Relaxed structures: P63/mmc Re(10-11) on C2/c Bi2Se3O10(110)

9 cells of Re(10-11) on 2 of Bi2Se3O10(110), with [1-543] along [1-10]; the film is strained by +3.0% and +1.8% in the plane and −1.6% along its normal. The learned potential PET-MAD placed the film on the substrate, for up to three pairs of terminations. DFT then relaxed up to 6 Å on each side of the interface, with the rest of the substrate held and the rest of the film rigid, and the same atoms of each slab alone.

The interface (Bi24O120Re108Se36), relaxed in r2SCAN+rVV10:
288
Lattice="-3.0391 8.1587 0 -13.0181 -8.1587 0 0 0 44.8" pbc="T T F"
O -6.872 -4.189 6.502
O -1.882 3.969 6.502
Se -13.963 -2.821 6.925
Se -5.934 -2.821 6.925
O -12.4 -3.33 7.121
O -7.41 4.829 7.121
O -9.741 -3.437 7.78
O -4.752 4.721 7.78
Se -10.064 -1.758 7.934
Se -5.075 6.401 7.934
O -14.143 -0.119 8.275
O -6.114 -0.119 8.275
O -11.517 0.771 8.274
O -3.488 0.771 8.274
Bi -8.004 -4.725 8.378
O -8.553 -1.164 8.367
Bi -3.015 3.434 8.378
O -3.563 6.995 8.367
O -14.424 -2.965 8.662
O -6.395 -2.965 8.662
O -10.35 -5.757 9.007
Se -12.982 0.798 9
Se -4.953 0.798 9
O -5.36 2.402 9.007
O -8.94 2.332 9.059
O -0.912 2.332 9.059
O -10.957 -1.88 9.421
O -5.968 6.279 9.421
Bi -11.898 -3.909 9.576
Bi -6.909 4.25 9.576
Bi -15.187 -1.369 10.091
Bi -7.158 -1.369 10.091
O -8.279 -3.397 10.38
O -3.29 4.762 10.38
O -13.032 0.241 10.561
O -5.004 0.241 10.561
Se -9.056 1.764 10.614
Se -1.027 1.764 10.614
O -8.899 0.129 10.74
O -0.87 0.129 10.74
O -13.074 -2.701 11.163
O -5.045 -2.701 11.163
O -10.578 2.006 11.197
O -2.549 2.007 11.197
O -12.856 -5.631 11.437
O -7.866 2.527 11.437
O -10.607 -3.99 11.484
O -5.617 4.169 11.484
Se -9.011 -3.726 11.922
Se -4.022 4.433 11.922
Bi -11.219 -0.469 12.002
Bi -3.19 -0.469 12.002
O -9.111 -2.052 12.441
O -4.122 6.107 12.441
Se -13.051 -3.212 12.839
O -14.834 -0.143 12.848
O -6.806 -0.143 12.848
Se -8.062 4.947 12.839
O -14.71 -2.988 13.155
O -6.681 -2.988 13.155
O -12.415 1.033 13.163
O -4.387 1.033 13.163
Se -11.035 -6.902 13.479
O -12.29 -1.812 13.47
O -4.262 -1.812 13.47
Se -6.045 1.257 13.479
O -9.985 0.097 13.877
O -1.956 0.097 13.877
Bi -7.921 -1.498 14.295
Bi -2.931 6.66 14.295
Se -10.06 1.76 14.466
Se -2.031 1.76 14.466
O -13.39 -6.274 14.832
O -8.666 -3.925 14.807
O -8.401 1.884 14.832
O -3.677 4.234 14.807
O -11.405 -4.386 15.043
O -6.415 3.772 15.043
O -13.999 0.757 15.171
O -5.971 0.757 15.171
Se -10.036 -3.751 15.718
Se -5.046 4.408 15.718
O -14.136 -2.189 15.76
O -6.107 -2.188 15.76
O -10.121 -2.109 15.916
O -5.132 6.05 15.916
O -10.82 1.45 15.969
O -2.792 1.45 15.969
Bi -11.935 -0.517 16.218
Bi -3.906 -0.517 16.218
Bi -12.151 -6.226 16.707
Bi -7.161 1.933 16.707
O -13.964 -4.634 17.008
O -8.276 -0.033 16.955
O -0.247 -0.033 16.955
O -8.975 3.525 17.008
O -9.95 -4.554 17.164
Se -14.05 -2.991 17.207
Se -6.021 -2.991 17.207
O -4.961 3.605 17.164
O -13.126 0.659 17.754
O -5.097 0.659 17.754
O -12.681 -2.356 17.882
O -4.652 -2.356 17.882
O -7.391 -2.817 18.117
O -10.695 -0.468 18.093
O -2.667 -0.468 18.093
O -2.401 5.341 18.117
Se -9.037 -0.344 18.459
Se -1.008 -0.344 18.459
Bi -11.175 2.915 18.63
Bi -3.147 2.915 18.63
O -9.111 1.319 19.047
O -1.083 1.319 19.047
Se -13.051 0.159 19.446
Se -5.022 0.159 19.446
O -11.795 -4.931 19.454
O -6.806 3.228 19.454
O -9.376 -3.755 19.77
O -14.71 0.384 19.761
O -6.681 0.384 19.761
O -4.387 4.404 19.77
Se -11.035 -3.531 20.085
O -12.29 1.56 20.077
O -4.262 1.56 20.077
Se -6.045 4.628 20.085
O -9.985 3.468 20.484
O -1.956 3.468 20.484
Bi -12.894 -6.273 20.878
Bi -8.017 1.825 20.918
Se -14.848 -3.099 21.206
Se -6.88 -3.072 21.157
O -8.748 -0.409 21.427
O -3.731 7.699 21.381
O -11.438 -0.877 21.566
O -13.305 -3.277 21.741
O -5.272 -3.286 21.7
O -10.896 -4.067 21.766
O -3.327 -0.911 21.792
O -5.925 4.138 21.766
O -6.053 1.233 22.228
Se -10.129 -0.348 22.376
Se -1.955 -0.24 22.412
O -7.847 -3.275 22.519
Bi -4.204 2.792 22.544
O -2.014 1.391 22.636
O -2.793 4.623 22.609
Bi -9.042 -5.086 22.902
O -10.132 1.228 22.857
O -11.247 -6.849 23.264
O -6.011 -1.271 23.416
Bi -6.939 5.358 23.441
O -14.837 -1.285 23.468
Se -5.91 0.335 23.636
O -9.967 -1.373 23.68
Bi -11.795 -3.065 23.862
O -1.738 -1.035 23.864
O -4.391 0.784 24.107
O -4.963 4.171 24.084
Se -14.148 0 24.242
O -10.171 -4.206 24.366
O -8.051 3.676 24.363
O -13.253 -4.66 24.626
O -12.614 -0.396 24.612
O -7.134 0.888 24.573
Bi -3.308 5.473 24.645
O -10.626 3.313 24.869
Se -9.2 3.651 25.59
O -15.153 0.188 25.658
Se -1.105 2.457 25.659
Bi -8.365 -0.842 25.756
O -2.646 3.38 25.776
O -6.302 -2.741 26.128
Se -5.324 2.316 26.307
Se -12.833 1.828 26.445
O -11.521 -3.24 26.537
O -14.258 -2.401 26.587
O -6.588 5.45 26.693
O -4.205 6.601 26.787
O -8.923 -2.75 26.854
Re -14.817 0.713 27.681
Re -3.42 3.145 27.713
Re -4.998 -2.07 27.784
Re -10.515 -1.991 27.846
Re -11.247 -4.777 27.868
Re -9.56 0.578 27.923
Re -2.608 6.022 27.929
Re -12.958 -2.826 27.991
Re -4.419 0.604 27.966
Re -8.819 3.075 28.006
Re -7.408 -2.866 28.077
Re -5.209 5.242 28.065
Re -13.772 -5.631 28.192
Re -1.448 -0.161 28.203
Re -6.929 -0.06 28.231
Re -12.204 -0.023 28.227
Re -11.449 2.557 28.324
Re -6.104 2.679 28.547
Re -9.553 -3.764 29.797
Re -3.323 -1.064 29.811
Re -14.122 -1.009 29.759
Re -2.701 1.68 29.844
Re -1.852 4.353 29.78
Re -7.269 4.527 29.837
Re -10.387 -6.475 29.908
Re -8.785 -1.125 29.855
Re -8.051 1.585 29.99
Re -12.974 -7.252 30.147
Re -12.253 -4.483 30.196
Re -11.512 -1.801 30.203
Re -6.156 -1.784 30.198
Re -10.697 0.898 30.217
Re -9.89 3.698 30.241
Re -3.827 6.386 30.235
Re -5.277 0.861 30.29
Re -4.468 3.674 30.26
Re -8.855 -5.425 31.928
Re -13.452 -2.718 31.916
Re -8.086 -2.734 31.942
Re -12.684 0 31.939
Re -1.935 -0.004 31.931
Re -6.5 2.737 31.903
Re -1.195 2.692 31.915
Re -5.767 5.427 31.923
Re -7.326 -0.045 31.964
Re -11.556 -6.177 32.298
Re -10.757 -3.471 32.271
Re -9.973 -0.762 32.284
Re -4.622 -0.769 32.292
Re -15.316 -0.737 32.261
Re -9.253 1.988 32.341
Re -3.876 1.976 32.338
Re -8.44 4.682 32.304
Re -3.066 4.704 32.299
Re -12.7 -4.394 33.984
Re -7.348 -4.394 33.984
Re -11.929 -1.674 33.984
Re -6.576 -1.674 33.984
Re -11.158 1.045 33.984
Re -5.805 1.045 33.984
Re -0.453 1.045 33.984
Re -5.034 3.765 33.984
Re -4.263 6.484 33.984
Re -9.972 -5.141 34.324
Re -14.553 -2.421 34.324
Re -9.201 -2.421 34.324
Re -13.782 0.298 34.324
Re -8.43 0.298 34.324
Re -3.077 0.298 34.324
Re -7.659 3.018 34.324
Re -2.306 3.018 34.324
Re -6.887 5.738 34.324
Re -11.98 -6.059 36.057
Re -11.209 -3.339 36.057
Re -5.856 -3.339 36.057
Re -15.79 -0.62 36.057
Re -10.438 -0.62 36.057
Re -5.085 -0.62 36.057
Re -9.667 2.1 36.057
Re -4.314 2.1 36.057
Re -3.543 4.819 36.057
Re -13.921 -4.059 36.477
Re -8.569 -4.059 36.477
Re -13.15 -1.34 36.477
Re -7.798 -1.34 36.477
Re -2.445 -1.34 36.477
Re -12.379 1.38 36.477
Re -7.027 1.38 36.477
Re -1.674 1.38 36.477
Re -6.256 4.099 36.477
Re -10.501 -5.008 38.065
Re -15.082 -2.289 38.065
Re -9.73 -2.289 38.065
Re -4.377 -2.288 38.065
Re -14.311 0.431 38.065
Re -8.959 0.431 38.065
Re -3.606 0.431 38.065
Re -8.188 3.151 38.065
Re -2.835 3.151 38.065
Re -13.03 -5.765 38.315
Re -12.259 -3.046 38.315
Re -6.907 -3.046 38.315
Re -11.488 -0.326 38.315
Re -6.135 -0.326 38.315
Re -0.783 -0.326 38.315
Re -10.717 2.393 38.315
Re -5.364 2.393 38.315
Re -4.593 5.113 38.315

The strained slab of P63/mmc Re(10-11) alone (Re108), relaxed in r2SCAN+rVV10:
108
Lattice="-3.0391 8.1587 0 -13.0181 -8.1587 0 0 0 24" pbc="T T F"
Re -12.083 -7.556 6.77
Re -11.312 -4.837 6.77
Re -10.541 -2.117 6.77
Re -5.188 -2.117 6.77
Re -9.77 0.603 6.77
Re -4.417 0.603 6.77
Re -8.998 3.322 6.77
Re -3.646 3.322 6.77
Re -2.875 6.042 6.77
Re -13.828 -5.611 7.115
Re -13.057 -2.891 7.115
Re -7.705 -2.891 7.115
Re -12.286 -0.172 7.115
Re -6.934 -0.171 7.115
Re -1.581 -0.172 7.115
Re -11.515 2.548 7.115
Re -6.162 2.548 7.115
Re -5.391 5.268 7.115
Re -9.644 -3.823 8.698
Re -14.225 -1.103 8.698
Re -8.873 -1.103 8.698
Re -3.52 -1.103 8.698
Re -13.454 1.616 8.698
Re -8.101 1.616 8.698
Re -2.749 1.616 8.698
Re -7.33 4.336 8.698
Re -1.978 4.336 8.698
Re -13.051 -7.282 9.071
Re -12.28 -4.562 9.071
Re -11.509 -1.843 9.071
Re -6.157 -1.843 9.071
Re -10.738 0.877 9.071
Re -5.386 0.877 9.071
Re -9.967 3.596 9.071
Re -4.615 3.596 9.071
Re -3.844 6.316 9.071
Re -8.984 -5.456 10.8
Re -13.565 -2.737 10.8
Re -8.213 -2.736 10.8
Re -12.794 -0.017 10.8
Re -7.442 -0.017 10.8
Re -2.09 -0.017 10.8
Re -6.671 2.703 10.8
Re -1.318 2.703 10.8
Re -5.9 5.422 10.8
Re -11.632 -6.199 11.17
Re -10.861 -3.48 11.17
Re -15.442 -0.76 11.17
Re -10.089 -0.76 11.17
Re -4.737 -0.76 11.17
Re -9.318 1.96 11.17
Re -3.966 1.96 11.17
Re -8.547 4.679 11.17
Re -3.195 4.679 11.17
Re -12.807 -4.414 12.85
Re -7.455 -4.414 12.85
Re -12.036 -1.695 12.85
Re -6.684 -1.695 12.85
Re -11.265 1.025 12.85
Re -5.913 1.025 12.85
Re -0.56 1.025 12.85
Re -5.142 3.744 12.85
Re -4.37 6.464 12.85
Re -10.079 -5.161 13.19
Re -14.661 -2.441 13.19
Re -9.308 -2.441 13.19
Re -3.956 -2.441 13.19
Re -13.889 0.278 13.19
Re -8.537 0.278 13.19
Re -3.185 0.278 13.19
Re -7.766 2.998 13.19
Re -2.413 2.998 13.19
Re -12.087 -6.079 14.924
Re -11.316 -3.36 14.924
Re -5.964 -3.36 14.924
Re -10.545 -0.64 14.924
Re -5.193 -0.64 14.924
Re -9.774 2.08 14.924
Re -4.422 2.08 14.924
Re -3.651 4.799 14.924
Re -2.88 7.519 14.924
Re -14.029 -4.08 15.344
Re -8.676 -4.08 15.344
Re -13.258 -1.36 15.344
Re -7.905 -1.36 15.344
Re -2.553 -1.36 15.344
Re -12.486 1.36 15.344
Re -7.134 1.359 15.344
Re -1.782 1.36 15.344
Re -6.363 4.079 15.344
Re -10.608 -5.028 16.931
Re -15.189 -2.309 16.931
Re -9.837 -2.309 16.931
Re -4.485 -2.309 16.931
Re -14.418 0.411 16.931
Re -9.066 0.411 16.931
Re -3.714 0.411 16.931
Re -8.295 3.13 16.931
Re -2.942 3.13 16.931
Re -13.137 -5.785 17.181
Re -12.366 -3.066 17.181
Re -7.014 -3.066 17.181
Re -11.595 -0.346 17.181
Re -6.243 -0.346 17.181
Re -0.89 -0.346 17.181
Re -10.824 2.373 17.181
Re -5.472 2.373 17.181
Re -4.701 5.093 17.181
